Relaxed surfaces of VMo3N16Al8H8 (P63/mmc)

Miller indices refer to the conventional cell with roughly a = 6.0 Å, c = 21.6 Å. A slab's termination, or an adsorbate's site, needn't be the most stable one. Unless it was free, the lattice is the bulk crystal's, which may come from another functional.

A (0001) slab (16 Al, 16 H, 6 Mo, 32 N and 2 V atoms), relaxed in r2SCAN:
72
Lattice="6.0276 0 0 -3.0138 5.22 0 0 0 34.8274" pbc="T T F"
H 1.522 0.879 7.297
H 4.506 0.879 7.297
H 0 3.48 7.291
H 3.014 3.463 7.297
N 1.51 0.872 8.314
N 4.517 0.872 8.314
N 0 3.48 8.309
N 3.014 3.476 8.314
Al 0 0 9
Al -1.503 2.612 9.022
Al 1.503 2.612 9.022
Al 0 5.216 9.022
N 0 0 10.798
N -1.486 2.622 10.819
N 1.486 2.622 10.819
N 0 5.195 10.819
Mo 1.513 0.874 12.004
Mo 4.514 0.874 12.004
V 0 3.48 12.004
Mo 3.014 3.473 12.004
N 0 0 13.21
N -1.486 2.622 13.189
N 1.486 2.622 13.189
N 0 5.196 13.189
Al 0 0 15.006
Al -1.503 2.612 14.985
Al 1.503 2.612 14.985
Al 0 5.216 14.985
N 1.51 0.872 15.696
N 4.518 0.872 15.696
N 0 3.48 15.702
N 3.014 3.476 15.696
H 1.52 0.878 16.714
H 4.507 0.878 16.714
H 0 3.48 16.72
H 3.014 3.464 16.714
H 3.014 1.74 18.107
H 0 1.756 18.113
H -1.493 4.342 18.113
H 1.493 4.342 18.113
N 0 1.744 19.131
N 3.014 1.74 19.125
N -1.504 4.348 19.131
N 1.504 4.348 19.131
Al 0 0 19.821
Al 3.014 0.004 19.843
Al 1.51 2.608 19.843
Al 4.517 2.608 19.843
N 0 0 21.618
N 3.014 0.024 21.638
N 1.527 2.598 21.638
N 4.5 2.598 21.638
Mo 0 1.747 22.824
V 3.014 1.74 22.823
Mo -1.5 4.346 22.824
Mo 1.5 4.346 22.824
N 0 0 24.03
N 3.014 0.025 24.008
N 1.528 2.598 24.008
N 4.499 2.598 24.008
Al 0 0 25.827
Al 3.014 0.004 25.805
Al 1.51 2.608 25.805
Al 4.517 2.608 25.805
N 0 1.744 26.513
N 3.014 1.74 26.519
N -1.504 4.348 26.513
N 1.504 4.348 26.513
H 3.014 1.74 27.537
H 0 1.757 27.531
H -1.492 4.341 27.531
H 1.492 4.341 27.531

A (0001) slab with N2H2 beyond the crystal's formula (32 Al, 34 H, 12 Mo, 66 N and 4 V atoms), relaxed in r2SCAN:
148
Lattice="6.0276 0 0 0 10.44 0 0 0 39.6448" pbc="T T F"
H 4.791 7.978 7.076
N 4.48 8.049 8.037
H 4.383 7.102 8.398
H 5.249 8.43 8.59
H 6.009 3.508 9.738
H 1.474 6.133 9.748
H 3.063 8.683 9.728
H 1.518 0.839 9.757
H 4.508 0.835 9.751
H 3.029 3.495 9.75
N 4.52 6.081 10.723
N 0.001 8.702 10.736
N 1.512 0.879 10.776
N 4.517 0.88 10.769
N 0.001 3.479 10.755
N 3.01 3.479 10.768
N 1.503 6.081 10.766
N 3.015 8.697 10.752
Al 3.066 5.279 11.34
Al 4.572 7.792 11.281
Al 1.459 7.862 11.329
Al 1.501 2.621 11.405
Al 4.524 2.619 11.404
Al 5.968 5.269 11.35
Al 3.017 10.406 11.396
Al 6.025 10.359 11.351
N 0 0.023 13.226
N 1.488 2.621 13.248
N 4.538 2.623 13.246
N 0.005 5.185 13.243
N 3.002 5.206 13.222
N 1.532 7.836 13.238
N 4.498 7.841 13.243
N 3.013 10.428 13.245
Mo 1.516 0.88 14.409
Mo 4.511 0.88 14.408
V 0 3.488 14.39
Mo 3.012 3.472 14.408
Mo 1.495 6.093 14.392
Mo 4.532 6.097 14.394
V 3.019 8.689 14.365
Mo 6.025 8.682 14.392
N 1.487 2.624 15.598
N 4.54 2.625 15.597
N 0 5.201 15.594
N 3.012 5.224 15.61
N 1.525 7.836 15.587
N 4.504 7.837 15.593
N 0 10.437 15.613
N 3.014 10.416 15.592
Al 1.504 2.612 17.396
Al 4.523 2.612 17.395
Al 0 5.217 17.393
Al 3.013 5.221 17.409
Al 1.509 7.83 17.386
Al 4.518 7.83 17.392
Al 0 10.439 17.412
Al 3.014 10.436 17.391
N 1.51 0.871 18.104
N 4.517 0.871 18.104
N 0 3.481 18.109
N 3.014 3.478 18.105
N 1.504 6.092 18.102
N 4.523 6.091 18.104
N 0.001 8.695 18.102
N 3.013 8.699 18.104
H 1.52 0.875 19.122
H 4.508 0.876 19.122
H 0 3.483 19.127
H 3.014 3.471 19.123
H 1.497 6.099 19.121
H 4.53 6.095 19.122
H 0.004 8.683 19.121
H 3.01 8.697 19.122
H 3.017 1.743 20.523
H 6.024 1.757 20.524
H 1.497 4.345 20.522
H 4.531 4.341 20.524
H 0 6.957 20.517
H 3.014 6.969 20.522
H 1.52 9.564 20.523
H 4.508 9.565 20.522
N 3.015 1.741 21.541
N 6.027 1.745 21.542
N 1.505 4.349 21.541
N 4.523 4.348 21.542
N 0 6.959 21.535
N 3.014 6.962 21.54
N 1.51 9.569 21.541
N 4.518 9.569 21.541
Al 0 0.001 22.233
Al 3.014 5.219 22.236
Al 1.504 7.828 22.249
Al 4.524 7.828 22.248
Al 3.014 0.005 22.254
Al 1.509 2.61 22.253
Al 4.518 2.61 22.259
Al 0 5.223 22.252
N 0 0.003 24.032
N 3.015 5.216 24.035
N 1.488 7.815 24.048
N 4.54 7.816 24.047
N 3.013 0.024 24.052
N 1.524 2.603 24.052
N 4.503 2.604 24.057
N 0 5.239 24.05
Mo 3.016 6.969 25.237
Mo 1.517 9.56 25.236
Mo 4.511 9.56 25.236
Mo 0.003 1.758 25.253
V 3.009 1.751 25.28
Mo 1.495 4.343 25.251
Mo 4.533 4.347 25.252
V 0 6.952 25.255
N 3.014 0.012 26.4
N 1.529 2.599 26.402
N 4.496 2.604 26.407
N 3.025 5.234 26.422
N 6.022 5.256 26.401
N 1.489 7.817 26.399
N 4.539 7.819 26.397
N 0 10.418 26.419
Al 3.01 0.034 28.249
Al 1.503 7.821 28.241
Al 4.526 7.819 28.239
Al 0.003 0.081 28.294
Al 4.569 2.578 28.315
Al 0.06 5.171 28.295
Al 2.961 5.162 28.305
Al 1.456 2.648 28.364
N 3.013 1.743 28.893
N 6.027 1.738 28.909
N 1.508 4.359 28.922
N 4.525 4.359 28.879
N 3.017 6.961 28.877
N 6.026 6.961 28.889
N 1.511 9.56 28.876
N 4.516 9.561 28.869
H 2.964 1.757 29.917
H 4.554 4.307 29.897
H 0.018 6.932 29.907
H 2.998 6.945 29.895
H 1.519 9.605 29.894
H 4.51 9.601 29.887
H 0.778 2.01 31.054
H 1.645 3.338 31.247
N 1.548 2.391 31.608
H 1.236 2.462 32.569

A (0001) slab with Al8Mo3N16VH6 beyond the crystal's formula (48 Al, 46 H, 18 Mo, 96 N and 6 V atoms), relaxed in r2SCAN:
214
Lattice="6.0276 0 0 0 10.44 0 0 0 45.6434" pbc="T T F"
H 3.034 1.704 7.305
H 6.005 1.725 7.309
H 1.49 4.338 7.321
H 4.535 4.341 7.315
H 3.02 7.02 7.317
H 6.019 7.002 7.312
H 1.524 9.549 7.316
N 3.011 1.743 8.321
N 6.027 1.746 8.326
N 1.501 4.342 8.339
N 4.522 4.344 8.332
N 3.01 6.961 8.333
N 6.027 6.957 8.328
N 1.507 9.577 8.333
N 4.514 9.571 8.277
Al 3.075 10.4 8.949
Al 5.961 10.396 8.928
Al 1.508 2.584 9.003
Al 4.515 2.591 9.002
Al 3.014 5.23 8.986
Al 6.023 5.234 9.007
Al 1.501 7.846 8.997
Al 4.522 7.916 8.954
N 0.009 0.01 10.79
N 3.008 0.032 10.815
N 1.527 2.604 10.823
N 4.501 2.602 10.821
N 0.001 5.239 10.825
N 3.013 5.216 10.802
N 1.487 7.816 10.82
N 4.541 7.807 10.816
Mo 0.002 1.748 11.989
V 3.013 1.737 11.982
Mo 1.498 4.343 11.999
Mo 4.53 4.343 11.998
Mo 3.018 6.973 11.991
V 6.024 6.962 11.983
Mo 1.518 9.573 11.981
Mo 4.512 9.567 11.981
N 0.001 0.001 13.191
N 3.014 0.025 13.174
N 1.527 2.595 13.18
N 4.502 2.595 13.179
N 0 5.243 13.182
N 3.015 5.221 13.202
N 1.489 7.825 13.176
N 4.542 7.822 13.176
Al 0 0 14.988
Al 3.014 0.004 14.971
Al 1.51 2.608 14.976
Al 4.518 2.608 14.975
Al 0 5.224 14.978
Al 3.014 5.221 14.999
Al 1.504 7.83 14.972
Al 4.524 7.829 14.973
N 0 1.742 15.686
N 3.014 1.74 15.692
N 1.504 4.348 15.69
N 4.524 4.348 15.69
N 0.001 6.962 15.692
N 3.014 6.965 15.688
N 1.51 9.57 15.684
N 4.519 9.57 15.683
H -0.001 1.749 16.704
H 3.015 1.738 16.71
H 1.493 4.34 16.708
H 4.535 4.338 16.708
H 0.001 6.964 16.71
H 3.014 6.981 16.706
H 1.517 9.567 16.702
H 4.511 9.567 16.702
H 1.522 0.878 18.113
H 4.506 0.878 18.112
H 0 3.478 18.108
H 3.014 3.465 18.113
H 1.495 6.097 18.112
H 4.533 6.097 18.112
H 0 8.683 18.112
H 3.013 8.701 18.107
N 1.51 0.871 19.131
N 4.518 0.871 19.131
N 0 3.479 19.126
N 3.014 3.476 19.131
N 1.504 6.091 19.13
N 4.524 6.091 19.131
N 0 8.696 19.13
N 3.014 8.7 19.125
Al 0 -0.001 19.819
Al 1.504 2.611 19.841
Al 4.524 2.611 19.841
Al 0 5.215 19.84
Al 3.014 5.22 19.819
Al 1.51 7.831 19.84
Al 4.517 7.832 19.84
Al 3.014 10.435 19.841
N 0 -0.001 21.616
N 1.486 2.621 21.637
N 4.542 2.621 21.637
N 0 5.195 21.637
N 3.014 5.22 21.616
N 1.528 7.841 21.637
N 4.5 7.841 21.637
N 3.014 10.415 21.637
Mo 1.514 0.873 22.822
Mo 4.514 0.873 22.822
V 0 3.48 22.822
Mo 3.014 3.472 22.822
Mo 1.5 6.093 22.822
Mo 4.527 6.093 22.822
Mo 0 8.692 22.822
V 3.014 8.699 22.822
N 0 -0.001 24.028
N 1.486 2.621 24.006
N 4.542 2.621 24.006
N 0 5.195 24.007
N 3.014 5.22 24.027
N 1.528 7.841 24.007
N 4.5 7.841 24.007
N 3.014 10.415 24.006
Al 0 -0.001 25.825
Al 1.504 2.611 25.803
Al 4.524 2.611 25.803
Al 0 5.215 25.803
Al 3.014 5.22 25.824
Al 1.51 7.831 25.803
Al 4.517 7.832 25.803
Al 3.014 10.435 25.803
N 1.51 0.871 26.512
N 4.518 0.871 26.513
N 0 3.479 26.518
N 3.014 3.476 26.512
N 1.504 6.091 26.513
N 4.524 6.091 26.513
N 0 8.696 26.513
N 3.014 8.7 26.519
H 1.522 0.878 27.531
H 4.506 0.878 27.531
H 0 3.478 27.536
H 3.014 3.465 27.53
H 1.495 6.097 27.531
H 4.533 6.097 27.531
H 0 8.683 27.532
H 3.013 8.701 27.537
H -0.001 1.749 28.939
H 3.015 1.738 28.933
H 1.493 4.34 28.935
H 4.535 4.338 28.936
H 0.001 6.964 28.934
H 3.014 6.981 28.937
H 1.517 9.567 28.941
H 4.511 9.567 28.942
N 0 1.742 29.957
N 3.014 1.74 29.951
N 1.504 4.348 29.953
N 4.524 4.348 29.954
N 0.001 6.962 29.952
N 3.014 6.965 29.956
N 1.51 9.57 29.959
N 4.519 9.57 29.96
Al 3.014 5.221 30.644
Al 0 0 30.656
Al 3.014 0.004 30.673
Al 1.51 2.608 30.667
Al 4.518 2.608 30.669
Al 0 5.224 30.665
Al 1.504 7.83 30.671
Al 4.524 7.829 30.67
N 3.015 5.221 32.442
N 0.001 0.001 32.452
N 3.014 0.025 32.469
N 1.527 2.595 32.464
N 4.502 2.595 32.465
N 0 5.243 32.461
N 1.489 7.825 32.468
N 4.542 7.822 32.467
Mo 1.498 4.343 33.645
Mo 4.53 4.343 33.646
Mo 0.002 1.748 33.655
V 3.013 1.737 33.662
Mo 3.018 6.973 33.653
V 6.024 6.962 33.661
Mo 1.518 9.573 33.662
Mo 4.512 9.567 33.662
N 3.008 0.032 34.829
N 1.527 2.604 34.821
N 4.501 2.602 34.823
N 0.001 5.239 34.818
N 3.013 5.216 34.841
N 1.487 7.816 34.823
N 4.541 7.807 34.828
N 0.009 0.01 34.854
Al 1.508 2.584 36.641
Al 4.515 2.591 36.642
Al 6.023 5.234 36.636
Al 1.501 7.846 36.646
Al 3.014 5.23 36.657
Al 4.522 7.916 36.689
Al 3.075 10.4 36.694
Al 5.961 10.396 36.715
N 3.011 1.743 37.322
N 6.027 1.746 37.317
N 1.501 4.342 37.304
N 4.522 4.344 37.311
N 3.01 6.961 37.31
N 6.027 6.957 37.315
N 1.507 9.577 37.31
N 4.514 9.571 37.367
H 3.034 1.704 38.338
H 6.005 1.725 38.334
H 1.49 4.338 38.323
H 4.535 4.341 38.329
H 3.02 7.02 38.326
H 6.019 7.002 38.332
H 1.524 9.549 38.327
